Relaxed crystal structures

AlTi2V2N3 (P63/mmc), relaxed in PBEsol:
{"group": "P6_3/mmc", "cell": {"a": 2.92, "c": 22.695}, "sites": [["Al", "2c", "1/3", "2/3", 0.25], ["Ti", "4f", "1/3", "2/3", 0.0559], ["V", "4e", 0, 0, 0.1541], ["N", "2a", 0, 0, 0], ["N", "4f", "1/3", "2/3", 0.6089]]}

TiTa (P21/m), relaxed in r2SCAN:
{"group": "P2_1/m", "cell": {"a": 5.727, "b": 4.605, "c": 8.459, "beta": 108.64}, "sites": [["Ti", "2e", 0.0295, 0.25, 0.085], ["Ti", "2e", 0.1246, 0.25, 0.7545], ["Ti", "2e", 0.5302, 0.25, 0.0881], ["Ta", "2e", 0.2896, 0.25, 0.4177], ["Ta", "2e", 0.6235, 0.25, 0.7564], ["Ta", "2e", 0.792, 0.25, 0.423]]}

Ti3Mo (Cmcm), relaxed in r2SCAN:
{"group": "Cmcm", "cell": {"a": 6.626, "b": 9.057, "c": 4.382}, "sites": [["Ti", "4c", 0, 0.1126, 0.25], ["Ti", "8g", 0.225, 0.3761, 0.25], ["Mo", "4c", 0, 0.6363, 0.25]]}
